Relaxed crystal structures

K2Sn(SO4)2 (R-3m), relaxed in r2SCAN:
{"group": "R-3m", "cell": {"a": 5.473, "c": 20.696}, "sites": [["K", "6c", 0, 0, 0.2014], ["Sn", "3a", 0, 0, 0], ["S", "6c", 0, 0, 0.4007], ["O", "6c", 0, 0, 0.3297], ["O", "18h", 0.1478, 0.8522, 0.5747]]}

K2Sn(SeO4)2 (R-3m), relaxed in r2SCAN:
{"group": "R-3m", "cell": {"a": 5.676, "c": 21.031}, "sites": [["K", "6c", 0, 0, 0.1989], ["Sn", "3a", 0, 0, 0], ["Se", "6c", 0, 0, 0.3996], ["O", "6c", 0, 0, 0.322], ["O", "18h", 0.1586, 0.8414, 0.574]]}

Rb2Sn(SeO4)2 (R-3m), relaxed in r2SCAN:
{"group": "R-3m", "cell": {"a": 5.755, "c": 21.909}, "sites": [["Rb", "6c", 0, 0, 0.1982], ["Sn", "3a", 0, 0, 0], ["Se", "6c", 0, 0, 0.3958], ["O", "6c", 0, 0, 0.3215], ["O", "18h", 0.1565, 0.8435, 0.5786]]}

Na2Sn(SO4)2 (R-3m), relaxed in r2SCAN:
{"group": "R-3m", "cell": {"a": 5.318, "c": 19.44}, "sites": [["Na", "6c", 0, 0, 0.2031], ["Sn", "3a", 0, 0, 0], ["S", "6c", 0, 0, 0.4057], ["O", "6c", 0, 0, 0.3297], ["O", "18h", 0.152, 0.848, 0.5684]]}

Na2Sn(SeO4)2 (R-3m), relaxed in r2SCAN:
{"group": "R-3m", "cell": {"a": 5.564, "c": 19.514}, "sites": [["Na", "6c", 0, 0, 0.1981], ["Sn", "3a", 0, 0, 0], ["Se", "6c", 0, 0, 0.4039], ["O", "6c", 0, 0, 0.32], ["O", "18h", 0.1617, 0.8383, 0.568]]}

Sn(SeO4)2 (P-3), relaxed in r2SCAN:
{"group": "P-3", "cell": {"a": 5.042, "c": 7.134}, "sites": [["Sn", "1a", 0, 0, 0], ["Se", "2d", "1/3", "2/3", 0.2587], ["O", "2d", "1/3", "2/3", 0.48], ["O", "6g", 0.308, 0.3484, 0.1677]]}
